Relaxed point defects in PbTe (Cmcm)

Each is one defect in a periodic cell, named by the atoms that it adds and removes. Nearby atoms may have rearranged, and its site needn't be the most stable one. Unless it was free, the lattice is the bulk crystal's, which may come from another functional.

One interstitial H atom (HPb24Te24, charge +1), loosely relaxed in r2SCAN+rVV10:
49
Lattice="0 -12.6952 0 -6.793 -6.3476 9.404 -6.793 -6.3476 -9.404" pbc="T T T"
H -6.803 -12.966 -8.848
Pb -6.766 -17.924 -8.501
Te -6.775 -14.5 -7.999
Te -8.996 -17.269 -5.978
Te -4.592 -4.565 -5.983
Te -6.787 -11.026 -5.944
Pb -9.128 -14.26 -5.781
Pb -4.485 -14.258 -5.766
Pb -6.806 -8.038 -5.76
Pb -6.785 -17.339 -3.607
Pb -9.004 -10.997 -3.596
Pb -4.542 -11.006 -3.594
Te -9.085 -20.67 -3.401
Te -6.803 -14.321 -3.423
Te -4.507 -7.982 -3.402
Te -11.31 -11.021 -1.256
Te -2.264 -11.046 -1.253
Te -9.072 -17.331 -1.227
Te -6.791 -10.991 -1.224
Te -4.518 -4.619 -1.233
Pb -11.287 -20.718 -1.107
Pb -9.044 -14.316 -1.121
Pb -4.577 -14.303 -1.121
Pb -2.314 -8.053 -1.122
Pb -6.814 -7.979 -1.094
Pb -6.772 -17.381 1.109
Pb -11.262 -17.268 1.118
Pb -9.041 -11.009 1.134
Pb -4.511 -10.996 1.136
Pb -2.314 -4.584 1.115
Te -9.066 -20.687 1.277
Te -6.793 -14.365 1.271
Te -2.249 -14.261 1.303
Te -11.339 -14.249 1.308
Te -4.525 -7.978 1.27
Te -9.064 -17.323 3.467
Te -6.785 -11.027 3.465
Te -4.519 -4.67 3.467
Pb -4.585 -14.355 3.608
Pb -9.026 -14.318 3.627
Pb -6.805 -8.016 3.592
Pb -6.779 -17.375 5.814
Pb -9.097 -11.053 5.761
Pb -4.452 -11.061 5.764
Te -9.052 -20.731 5.99
Te -6.79 -14.367 5.984
Te -4.533 -8.04 5.99
Te -6.817 -11.182 8.154
Pb -6.807 -8.198 8.215

One interstitial H atom (HPb24Te24, charge -1), loosely relaxed in r2SCAN+rVV10:
49
Lattice="0 -12.6952 0 -6.793 -6.3476 9.404 -6.793 -6.3476 -9.404" pbc="T T T"
Pb -6.833 -17.318 -8.333
Te -6.804 -14.131 -8.156
H -6.791 -6.394 -7.326
Te -9.059 -17.254 -5.983
Te -6.784 -11.101 -5.964
Te -4.533 -4.489 -5.983
Pb -6.743 -7.904 -5.943
Pb -9.03 -14.246 -5.818
Pb -4.618 -14.157 -5.803
Pb -6.754 -17.399 -3.645
Pb -9.004 -10.923 -3.634
Pb -4.572 -10.908 -3.625
Te -9.079 -20.611 -3.454
Te -4.501 -7.913 -3.457
Te -6.787 -14.387 -3.438
Te -9.044 -17.333 -1.272
Te -11.293 -11.13 -1.256
Te -2.306 -11.11 -1.266
Te -6.799 -10.963 -1.263
Te -4.531 -4.706 -1.271
Pb -11.343 -20.816 -1.14
Pb -4.488 -14.39 -1.099
Pb -9.092 -14.319 -1.134
Pb -2.249 -8.119 -1.14
Pb -6.819 -7.943 -1.127
Pb -11.348 -17.558 1.063
Pb -6.786 -17.338 1.091
Pb -9.046 -11.023 1.133
Pb -4.527 -11.011 1.114
Pb -2.167 -4.941 1.059
Te -9.052 -20.716 1.247
Te -11.276 -14.555 1.237
Te -2.288 -14.611 1.239
Te -6.798 -14.326 1.235
Te -4.548 -8.009 1.252
Te -9.04 -17.427 3.443
Te -4.534 -4.682 3.444
Pb -4.527 -14.372 3.549
Te -6.789 -11.072 3.461
Pb -9.052 -14.429 3.559
Pb -6.809 -8.064 3.595
Pb -6.75 -17.486 5.795
Pb -9.108 -11.023 5.764
Pb -4.474 -11.042 5.794
Te -6.786 -14.463 5.944
Te -9.062 -20.71 5.968
Te -4.538 -8.035 5.96
Te -6.793 -10.986 8.108
Pb -6.833 -7.982 8.365

One interstitial H atom (HPb24Te24, atomic moments summing to 0.4 μB), loosely relaxed in r2SCAN+rVV10:
49
Lattice="0 -12.6952 0 -6.793 -6.3476 9.404 -6.793 -6.3476 -9.404" pbc="T T T"
H -6.834 -12.807 -8.254
Pb -6.773 -17.837 -8.163
Te -6.808 -14.553 -8.19
Te -9.029 -17.276 -5.983
Te -6.789 -10.993 -5.962
Te -4.55 -4.58 -5.981
Pb -9.092 -14.271 -5.807
Pb -4.55 -14.268 -5.81
Pb -6.763 -7.961 -5.803
Pb -6.782 -17.332 -3.585
Pb -4.5 -10.992 -3.554
Te -9.055 -20.674 -3.471
Te -6.804 -14.325 -3.468
Pb -9.047 -10.992 -3.549
Te -4.538 -7.979 -3.463
Te -9.055 -17.345 -1.274
Te -6.79 -10.977 -1.262
Te -4.534 -4.638 -1.273
Te -11.34 -11.015 -1.244
Te -2.243 -11.005 -1.237
Pb -11.318 -20.715 -1.124
Pb -9.073 -14.336 -1.11
Pb -4.529 -14.324 -1.099
Pb -6.812 -7.961 -1.119
Pb -2.27 -8.013 -1.129
Pb -6.777 -17.359 1.119
Pb -9.047 -11.001 1.123
Pb -4.504 -10.992 1.123
Pb -2.285 -4.692 1.121
Te -9.052 -20.692 1.239
Pb -11.266 -17.388 1.151
Te -11.322 -14.402 1.224
Te -6.805 -14.351 1.235
Te -2.266 -14.396 1.221
Te -4.544 -7.988 1.238
Te -9.045 -17.338 3.445
Te -6.791 -11.015 3.434
Te -4.533 -4.681 3.441
Pb -4.538 -14.373 3.568
Pb -9.061 -14.333 3.591
Pb -6.797 -8.006 3.595
Pb -4.493 -11.07 5.806
Pb -9.061 -11.022 5.81
Te -9.062 -20.706 5.933
Pb -6.776 -17.402 5.87
Te -6.794 -14.395 5.924
Te -4.531 -8.052 5.932
Te -6.8 -11.083 8.103
Pb -6.806 -8.088 8.265
